Relaxed surfaces of RuZr2Pd2Bi2 (I4/mmm)

Miller indices refer to the conventional cell with roughly a = 3.3 Å, c = 26.0 Å. A slab's termination, or an adsorbate's site, needn't be the most stable one. Unless it was free, the lattice is the bulk crystal's, which may come from another functional.

A (001) slab (2 Bi, 2 Pd, 1 Ru and 2 Zr atoms, net moment 0.1 μB), relaxed in r2SCAN:
7
Lattice="3.3667 0 0 0 3.3667 0 0 0 24.901" pbc="T T F"
Bi 0 0 7.519
Pd 1.683 1.683 9.38
Zr 0 0 10.849
Ru 1.683 1.683 12.45
Zr 0 0 14.052
Pd 1.683 1.683 15.521
Bi 0 0 17.382
